Relaxed surfaces of Bi12RhTa2ReO28 (P1)

Miller indices refer to the conventional cell with roughly a = 7.7 Å, b = 7.9 Å, c = 10.9 Å, alpha = 90.0°, beta = 89.8°, gamma = 89.6°. A slab's termination, or an adsorbate's site, needn't be the most stable one. Unless it was free, the lattice is the bulk crystal's, which may come from another functional.

A (100) slab (24 Bi, 56 O, 2 Re, 2 Rh and 4 Ta atoms), relaxed in r2SCAN with the first 34 atoms held:
88
Lattice="7.8781 0 0 -0.0176 10.8393 0 0 0 29.2595" pbc="T T F"
Ta 5.907 2.665 11.585
Bi 1.648 2.561 11.782
Rh 1.877 8.114 11.765
Bi 6.179 8.025 11.858
O 4.896 1.073 12.045
O 7.591 1.574 12.028
O 3.098 6.455 11.998
O 0.262 6.906 12.043
O 2.144 1.041 13.337
O 5.785 6.566 13.48
Bi 3.878 10.527 13.452
Bi 0.304 10.571 13.635
O 5.891 3.232 13.683
Bi 3.885 5.314 13.655
Bi 7.717 5.426 13.713
O 1.872 8.874 13.678
O 6.053 9.385 13.964
O 1.858 4.217 14.154
O 3.367 6.836 15.105
O 4.822 1.311 15.23
O 0.434 6.935 15.196
O 7.487 1.822 15.345
Re 5.936 2.709 15.43
Ta 1.931 8.079 15.63
Bi 5.571 8.119 15.611
Bi 2.296 2.788 15.69
O 4.281 3.727 15.861
O 6.761 4.345 15.913
O 3.662 9.251 15.92
O 0.962 9.778 15.936
O 1.764 4.067 17.301
O 6.041 9.555 17.271
O 5.949 2.231 17.413
O 1.898 7.567 17.461
O 5.638 2.235 6.6
O 0.796 7.671 7.247
O 3.65 6.782 7.928
O 3.924 9.275 7.929
O 6.603 4.656 7.981
Bi 5.601 7.903 7.965
Re 6.039 2.969 8.078
O 7.808 2.328 8.186
Bi 2.105 2.704 8.172
Ta 2.219 8.103 8.224
O 4.307 3.514 8.514
O 1.745 9.885 8.938
O 1.77 4.321 9.413
O 6.138 9.505 9.405
O 5.876 1.989 9.724
Bi 3.932 10.612 9.728
Bi -0.01 5.632 9.805
Bi -0.011 10.789 9.829
O 2.155 1.514 9.947
O 5.749 6.773 9.886
O 1.84 7.289 9.9
Bi 3.737 5.513 9.995
O 7.304 4.069 11.177
O 4.459 3.865 11.414
O 3.532 9.346 11.413
O 0.396 9.552 11.555
Bi 0.046 0.095 17.509
O 2.128 0.984 17.534
Bi 7.846 5.566 17.534
O 5.753 6.407 17.624
Bi 4.111 10.821 17.553
Bi 3.759 5.56 17.68
O 7.345 4.206 19.148
O 4.328 4.027 19.192
O 3.546 9.423 19.206
O 0.508 9.605 19.208
Rh 1.914 8.153 19.429
Bi 1.783 2.541 19.489
Ta 5.934 2.616 19.456
Bi 6.145 8.01 19.509
O 3.276 6.608 19.615
O 4.763 1.152 19.739
O 7.578 1.56 19.735
O 0.295 6.919 19.683
O 2.181 0.934 20.894
O 1.805 4.185 20.915
O 5.766 6.348 20.859
Bi 3.934 5.129 21.065
Bi 7.625 5.144 21.113
O 6.174 9.5 21.072
Bi 3.8 10.394 21.129
O 5.933 3.441 21.167
Bi 0.285 10.45 21.244
O 1.937 8.932 21.276

A (100) slab (24 Bi, 56 O, 2 Re, 2 Rh and 4 Ta atoms), relaxed in r2SCAN with the first 36 atoms held:
88
Lattice="7.8781 0 0 -0.0176 10.8393 0 0 0 30.3525" pbc="T T F"
O 6.053 9.385 11.799
O 1.858 4.217 11.989
O 3.367 6.836 12.94
O 0.434 6.935 13.03
O 4.822 1.311 13.064
O 7.487 1.822 13.179
Re 5.936 2.709 13.265
Bi 5.571 8.119 13.446
Bi 2.296 2.788 13.524
Ta 1.931 8.079 13.465
O 4.281 3.727 13.696
O 6.761 4.345 13.748
O 3.662 9.251 13.755
O 0.962 9.778 13.771
O 1.764 4.067 15.136
O 6.041 9.555 15.105
O 5.949 2.231 15.247
Bi 0.04 0.066 15.349
O 1.898 7.567 15.295
Bi 7.849 5.526 15.363
Bi 4.11 10.725 15.382
Bi 3.789 5.536 15.575
O 2.059 1.149 15.72
O 5.779 6.5 15.784
O 4.432 3.92 16.914
O 7.327 4.113 16.925
O 3.576 9.377 17.01
Ta 5.933 2.686 17.075
O 0.471 9.591 17.051
Bi 1.674 2.582 17.272
Bi 6.205 8.046 17.348
Rh 1.903 8.135 17.255
O 4.922 1.094 17.535
O 7.617 1.595 17.518
O 3.124 6.476 17.488
O 0.287 6.926 17.533
O 1.859 7.312 7.746
Bi 0.107 10.638 7.709
Bi 0.146 5.766 7.849
Bi 3.65 5.804 7.792
O 6.016 9.882 7.881
Bi 4.039 10.777 7.881
O 2.087 1.129 8.046
O 1.936 4.435 8.123
O 5.833 6.538 8.151
O 4.632 3.794 8.693
O 7.38 1.571 8.821
O 7.352 4.082 9.273
Bi 1.58 2.657 9.389
O 3.526 9.378 9.374
O 0.449 9.508 9.443
O 4.76 1.135 9.539
Ta 5.915 2.788 9.505
Rh 1.908 8.084 9.59
Bi 6.028 8.033 9.664
O 3.349 6.626 9.783
O 0.316 6.823 9.802
O 2.078 0.991 11.252
O 5.851 3.165 11.366
O 5.791 6.512 11.376
Bi 3.798 10.562 11.384
Bi 3.875 5.356 11.509
O 1.923 8.929 11.528
Bi 7.724 5.393 11.622
Bi 0.32 10.494 11.621
O 5.877 3.333 19.018
O 1.943 8.853 19.067
Bi 3.968 10.692 19.132
O 1.966 1.249 19.211
Bi 4.065 5.201 19.188
O 6.006 6.702 19.225
Bi 7.854 5.399 19.363
Bi 0.109 10.737 19.392
O 2.102 4.04 19.493
O 5.843 9.444 19.498
O 4.39 1.568 20.484
O 7.084 1.549 20.575
O 3.592 6.884 20.56
O 0.819 6.771 20.78
Ta 1.973 8.282 20.811
Bi 2.545 2.582 20.967
Re 5.923 2.832 21.083
Bi 5.366 8.014 21.058
O 4.315 3.929 21.154
O 6.973 4.255 21.246
O 0.782 9.647 21.283
O 3.607 9.258 21.36
O 5.776 2.357 22.712

A (101) slab (24 Bi, 56 O, 2 Re, 2 Rh and 4 Ta atoms), relaxed in r2SCAN with the first 36 atoms held:
88
Lattice="7.8781 0 0 -0.0432 13.2529 0 0 0 26.7809" pbc="T T F"
O 4.853 8.441 11.126
O 6.027 5.269 11.234
O 7.548 8.859 11.402
Bi 3.853 6.497 11.474
Bi 0.278 6.427 11.649
Ta 5.864 10.006 11.67
Ta 1.906 3.241 11.839
Bi 5.545 3.284 11.847
Bi 1.605 9.807 11.772
Bi 7.823 0.06 11.914
Bi 3.72 13.199 12.092
O 2.1 7.668 12.162
O 4.363 11.107 12.252
O 7.258 11.258 12.372
O 5.753 0.612 12.82
O 3.636 4.03 12.752
O 1.873 1.765 13.037
O 0.936 4.45 13.07
O 5.848 9.257 13.711
O 4.778 6.795 13.864
O 6.015 3.498 14.031
O 3.055 12.861 14.197
O 7.443 7.146 14.252
O 0.218 13.203 14.494
O 1.815 9.789 14.664
Re 5.893 7.821 14.835
Bi 4.084 4.293 14.932
Bi 3.842 10.973 14.89
Bi 6.179 0.971 14.99
Rh 1.877 1.097 14.965
Bi -0.003 4.46 15.009
Bi 7.674 11.031 15.002
Bi 2.253 7.735 15.092
O 3.55 2.252 15.482
O 5.742 12.096 15.471
O 0.446 2.404 15.639
O 6.055 0.372 7.365
O 5.274 11.036 7.406
O 3.169 4.233 8.124
O 7.727 11.661 8.31
Re 5.958 12.262 8.429
O 0.275 4.325 8.472
O 5.944 7.782 8.492
O 1.853 0.971 8.638
Bi 3.783 2.311 8.569
Bi 7.716 2.023 8.797
Bi 2.031 12.139 8.79
Bi 6.256 5.278 8.866
Rh 1.85 5.461 8.852
Bi 4.114 8.732 8.914
Bi 7.688 8.895 8.94
O 5.755 3.157 9.284
O 3.469 6.735 9.311
O 4.433 12.633 9.37
O 0.327 6.767 9.459
O 1.985 9.511 9.73
O 6.856 0.209 9.919
O 5.991 10.467 9.851
O 3.337 2.556 10.65
O 0.415 2.58 10.817
O 1.869 5.098 10.759
O 1.734 12.185 10.847
O 4.247 8.394 15.87
O 1.957 5.176 16.013
O 5.868 6.248 16.066
O 6.796 8.834 16.123
O 1.91 0.636 16.911
O 3.537 11.197 16.973
O 0.526 11.275 16.991
O 1.64 7.955 17.063
O 6.077 0.916 17.323
O 4.847 4.06 17.32
Bi 3.796 2.079 17.717
O 7.482 4.449 17.796
Ta 5.857 5.674 17.819
Bi 0.281 1.771 17.985
Bi 5.383 12.094 17.997
Bi 1.554 5.304 18.101
Bi 3.74 8.78 18.206
Bi 7.722 8.977 18.163
Ta 1.907 12.034 18.255
O 2.083 3.24 18.365
O 4.386 6.609 18.542
O 7.18 6.912 18.517
O 5.617 9.703 18.511
O 3.6 12.948 18.818
O 2.017 10.461 19.192
O 0.708 13.13 19.163

A (01-1) slab (24 Bi, 56 O, 2 Re, 2 Rh and 4 Ta atoms), relaxed in r2SCAN with the first 36 atoms held:
88
Lattice="7.6553 0 0 -0.056 13.3894 0 0 0 27.6455" pbc="T T F"
O 6.039 5.96 11.65
O 3.803 7.362 11.601
Bi 0.006 4.372 11.835
Bi 3.844 4.514 11.791
Rh 1.911 1.134 11.865
Ta 5.776 1.146 11.925
Ta 1.703 7.803 11.949
Re 5.548 7.767 11.943
O 5.341 9.552 11.862
O 2.155 9.687 12.065
Bi -0.003 11.123 12.133
Bi 3.555 11.402 12.067
O 7.605 1.588 12.197
O 1.561 5.829 12.24
O 7.53 8.154 12.232
O 1.619 12.535 12.491
O 6.019 12.573 12.638
O 5.466 7.575 13.719
O 5.253 1.308 13.818
O 2.143 1.761 13.828
O 2.148 7.7 13.953
O 4.29 4.31 14.135
O 7.435 4.5 14.144
O 7.378 10.935 14.384
O 4.072 11.052 14.497
Bi 5.714 12.367 14.848
Bi 0.23 2.123 14.92
Bi 1.912 5.764 14.94
Bi 3.8 2.229 15.133
Bi -0.023 8.751 15.097
Bi 5.822 5.216 15.327
Bi 1.962 12.07 15.4
Bi 3.752 8.841 15.525
O 3.635 0.1 15.936
O 0.449 0.176 15.965
O 0.358 6.691 16.095
O 1.902 6.688 7.429
O 2.06 12.533 7.767
O 7.361 8.991 7.904
O 4.049 9.041 8.103
O 4.076 2.197 8.447
Bi 0.068 6.903 8.432
Bi 1.898 10.552 8.503
O 7.343 2.263 8.627
Bi 0.038 0.034 8.726
Bi 3.448 7.029 8.75
Bi 5.649 3.466 8.861
Bi 1.871 3.333 9.042
Bi 5.784 9.818 9.01
Bi 3.728 0.075 9.098
O 3.505 4.796 9.647
O 0.409 4.861 9.688
O 0.344 11.423 9.784
O 1.734 0.819 9.864
O 3.37 11.259 9.921
O 1.623 7.658 9.972
O 6.029 7.934 10.063
O 6.156 0.278 10.256
O 5.406 2.992 11.121
O 2.157 3.052 11.256
O 3.828 0.581 11.429
O 1.663 9.626 16.228
O 1.597 3.262 16.251
O 6.02 3.293 16.301
O 5.972 9.207 16.342
O 3.428 6.684 16.403
O 5.614 11.773 17.163
O 2.21 11.782 17.636
O 3.771 9.201 17.727
O 6.149 1.404 18.028
O 3.84 2.829 17.972
Ta 1.711 3.273 18.111
O 5.394 5.019 18.097
Rh 1.868 9.827 18.134
Bi 0.078 13.319 18.121
Ta 5.823 9.943 18.231
Bi 4.08 12.819 18.188
Re 5.577 3.215 18.307
O 7.589 3.653 18.447
Bi 7.621 6.598 18.369
Bi 3.602 6.829 18.504
O -0.034 10.395 18.503
O 1.598 1.429 18.625
O 2.285 5.017 18.624
O 1.621 7.9 18.678
O 6.107 8.053 18.792
O 4.82 10.993 19.42
O 5.568 3.138 20.013

A (11-2) slab (36 Bi, 84 O, 3 Re, 3 Rh and 6 Ta atoms), relaxed in r2SCAN with the first 47 atoms held:
132
Lattice="10.9665 0 0 0.2823 15.4486 0 0 0 26.4771" pbc="T T F"
O 7.146 11.687 11.31
O 4.601 12.261 11.309
O 4.413 15.122 11.491
O 7.32 15.332 11.756
Bi 2.836 1.976 11.895
Bi 8.178 2.147 11.924
O 6.365 3.449 11.894
O 2.224 4.087 11.861
Ta 3.313 13.502 11.899
Ta 2.991 5.857 12
O 10.406 8.016 12.018
O 10.364 11.378 12.094
Bi 8.828 13.878 12.113
Bi 8.665 6.014 12.216
O 4.025 7.688 12.16
O 7.102 7.978 12.249
Bi 3.207 9.775 12.152
O 9.455 3.92 12.319
Bi 8.855 9.703 12.283
O 9.845 0.165 12.504
O 1.835 14.959 12.546
O 2.271 12.114 12.767
O 0.617 1.859 13.305
O 4.387 5.43 13.322
O 1.69 6.41 13.271
Bi 5.609 7.686 13.744
O 1.69 9.389 13.671
O 4.212 13.797 13.723
Re 0.367 0.053 13.821
Bi 0.266 4.051 13.813
O 4.785 9.772 13.79
Bi 5.766 15.329 13.845
Bi 5.774 3.881 13.927
O 7.254 5.617 13.879
Rh 0.324 7.808 13.858
Bi 5.944 11.77 13.864
O 3.975 2.355 13.966
Bi 0.575 11.357 13.973
O 7.707 2.011 14.063
O 9.942 6.296 14.066
O 10.96 13.862 14.168
O 9.95 9.313 14.279
O 7.72 10.643 14.33
O 7.129 13.724 14.271
O 1.538 0.157 15.169
O 9.96 0.731 15.167
O 9.772 3.592 15.349
O 9.051 9.251 6.82
O 8.358 3.697 7.243
O 7.942 0.527 7.561
Bi 8.281 5.767 8.012
O 1.54 11.518 8.121
Bi 2.801 13.74 8.077
O 1 14.862 8.059
O 4.639 4.117 8.216
Bi 8.247 13.62 8.195
Ta 8.292 2.166 8.284
Bi 3.119 2.339 8.28
Bi 2.996 10.006 8.265
Ta 8.554 9.809 8.396
O 9.334 11.751 8.407
O 1.726 4.06 8.477
Bi 3.31 5.881 8.457
O 4.05 15.438 8.543
O 4.453 7.753 8.567
O 6.873 10.864 8.584
O 4.295 11.586 8.873
O 7.803 8.19 9.117
O 9.964 5.491 9.198
O 9.894 2.052 9.301
O 6.342 13.333 9.353
O 6.909 2.444 9.469
O 6.942 5.425 9.611
O 10.025 9.742 9.71
Bi 11.069 11.684 9.775
Bi 5.477 0.109 9.921
O 1.615 1.782 9.88
O 9.354 14.127 9.897
Bi 0.243 0.069 9.966
Bi 0.306 3.867 9.989
Rh 5.579 3.913 9.976
Bi 0.295 7.83 10.015
O 1.838 9.436 10.011
Re 5.89 11.498 10.031
Bi 5.898 7.485 10.144
O 4.258 2.387 10.178
O 2.325 13.644 10.192
O 4.301 5.431 10.397
O 1.965 6.455 10.388
O 5.367 9.864 10.513
O 1.584 4.01 15.692
O 1.182 7.577 15.722
O 5.046 11.768 15.798
Ta 8.652 1.877 15.877
Bi 8.473 5.879 15.866
Bi 2.85 6.015 15.907
O 7.783 8.057 15.947
Ta 8.727 9.863 15.873
O 4.942 15.267 15.994
Bi 3.165 2.14 16.141
O 9.623 11.626 16.126
Bi 9.042 13.829 16.096
O 1.644 11.748 16.202
O 4.523 7.936 16.334
Bi 3.297 9.865 16.285
Bi 3.284 13.701 16.365
O 7.505 0.486 16.501
O 7.366 3.384 16.646
O 4.092 4.155 16.749
O 6.14 5.594 16.985
O 10.145 9.374 17.083
O 7.295 10.268 17.11
O 10.092 6.059 17.204
O 5.212 2.131 17.349
Bi 0.119 3.738 17.394
Rh 6.01 11.811 17.448
O 7.32 13.343 17.395
O 9.644 2.043 17.524
Re 5.817 3.885 17.489
O 1.398 2.002 17.587
Bi 6.104 8.411 17.619
O 10.547 14.132 17.569
Bi 0.353 11.17 17.726
O 2.109 6.077 17.804
Bi 0.552 7.564 17.843
O 4.835 10.214 17.84
Bi 6.106 15.145 17.781
O 1.856 9.575 17.873
O 4.767 13.267 17.913
O 2.496 14.796 17.988
Bi 0.427 0.236 18.464
O 5.969 3.999 19.174
